Relaxed crystal structures

CuRh2O4 (Fd-3m), relaxed in PBE:
{"group": "Fd-3m", "origin": 2, "cell": {"a": 8.595}, "sites": [["Cu", "8a", 0.125, 0.125, 0.125], ["Rh", "16d", 0.5, 0.5, 0.5], ["O", "32e", 0.2618, 0.2618, 0.2618]]}

RhTaO4 (I41md), relaxed in PBE:
{"group": "I4_1md", "cell": {"a": 6.752, "c": 6.038}, "sites": [["Ta", "4a", 0, 0, 0], ["Rh", "4a", 0, 0, 0.4854], ["O", "8b", 0, 0.3032, -0.0052], ["O", "8b", 0, 0.2966, 0.4752]]}

Ta3Rh5B2 (P4/mbm), relaxed in PBE:
{"group": "P4/mbm", "cell": {"a": 8.914, "c": 3.425}, "sites": [["Ta", "4g", 0.1757, 0.6757, 0], ["Ta", "2a", 0, 0, 0], ["Rh", "8j", 0.0711, 0.2143, 0.5], ["Rh", "2c", 0, 0.5, 0.5], ["B", "4g", 0.6195, 0.1195, 0]]}

Sc2Rh5BeB2 (P4/mbm), relaxed in PBE:
{"group": "P4/mbm", "cell": {"a": 9.211, "c": 2.994}, "sites": [["Sc", "4g", 0.1755, 0.6755, 0], ["Be", "2a", 0, 0, 0], ["Rh", "8j", 0.0689, 0.2097, 0.5], ["Rh", "2c", 0, 0.5, 0.5], ["B", "4g", 0.6277, 0.1277, 0]]}

Ta9W5Rh2 (I4/mmm), relaxed in PBE:
{"group": "I4/mmm", "cell": {"a": 9.13, "c": 6.516}, "sites": [["Ta", "16n", 0, 0.2501, 0.2523], ["Ta", "2a", 0, 0, 0], ["W", "2b", 0, 0, 0.5], ["W", "8h", 0.249, 0.249, 0], ["Rh", "4c", 0, 0.5, 0]]}

Ta9Os9Rh2 (I4/m), relaxed in PBE:
{"group": "I4/m", "cell": {"a": 9.548, "c": 7.055}, "sites": [["Os", "2a", 0, 0, 0], ["Ta", "2b", 0, 0, 0.5], ["Ta", "8h", 0.2649, 0.0904, 0], ["Ta", "8h", 0.186, 0.3973, 0], ["Os", "16i", 0.1003, 0.2037, 0.2776], ["Rh", "4d", 0, 0.5, 0.25]]}

Ta2OsRh (P4/mmm), relaxed in PBE:
{"group": "P4/mmm", "cell": {"a": 4.202, "c": 3.653}, "sites": [["Os", "1a", 0, 0, 0], ["Rh", "1c", 0.5, 0.5, 0], ["Ta", "2e", 0, 0.5, 0.5]]}

Ta4Os4Rh (P4/mmm), relaxed in PBE:
{"group": "P4/mmm", "cell": {"a": 8.979, "c": 3.577}, "sites": [["Rh", "1a", 0, 0, 0], ["Ta", "4l", 0.3185, 0, 0], ["Ta", "4j", 0.3323, 0.3323, 0], ["Os", "4k", 0.1648, 0.1648, 0.5], ["Os", "4o", 0.1664, 0.5, 0.5], ["Rh", "1d", 0.5, 0.5, 0.5]]}

Ta9Os5Rh2Ir4 (I-4), relaxed in PBE:
{"group": "I-4", "cell": {"a": 9.344, "c": 7.336}, "sites": [["Os", "2a", 0, 0, 0], ["Ta", "2b", 0, 0, 0.5], ["Ta", "8g", 0.2736, 0.0932, -0.0017], ["Ta", "8g", 0.184, 0.3929, 0.0047], ["Os", "8g", 0.0996, 0.1993, 0.2711], ["Ir", "8g", 0.0976, 0.2041, 0.7273], ["Rh", "2c", 0, 0.5, 0.25], ["Rh", "2d", 0, 0.5, 0.75]]}

Ta9Os5Rh2 (I4/mmm), relaxed in PBE:
{"group": "I4/mmm", "cell": {"a": 9.034, "c": 6.432}, "sites": [["Ta", "16n", 0, 0.25, 0.25], ["Ta", "2a", 0, 0, 0], ["Os", "2b", 0, 0, 0.5], ["Os", "8h", 0.253, 0.253, 0], ["Rh", "4c", 0, 0.5, 0]]}

Ta5W4Os9Rh2 (I4/m), relaxed in PBE:
{"group": "I4/m", "cell": {"a": 9.332, "c": 7.191}, "sites": [["Os", "2a", 0, 0, 0], ["Ta", "2b", 0, 0, 0.5], ["Ta", "8h", 0.2735, 0.0905, 0], ["W", "8h", 0.184, 0.3854, 0], ["Os", "16i", 0.0977, 0.2039, 0.2776], ["Rh", "4d", 0, 0.5, 0.25]]}

Ta4Os4Rh (I4/mmm), relaxed in PBE:
{"group": "I4/mmm", "cell": {"a": 8.573, "c": 3.916}, "sites": [["Rh", "2a", 0, 0, 0], ["Ta", "8h", 0.334, 0.334, 0], ["Os", "8i", 0.343, 0, 0]]}
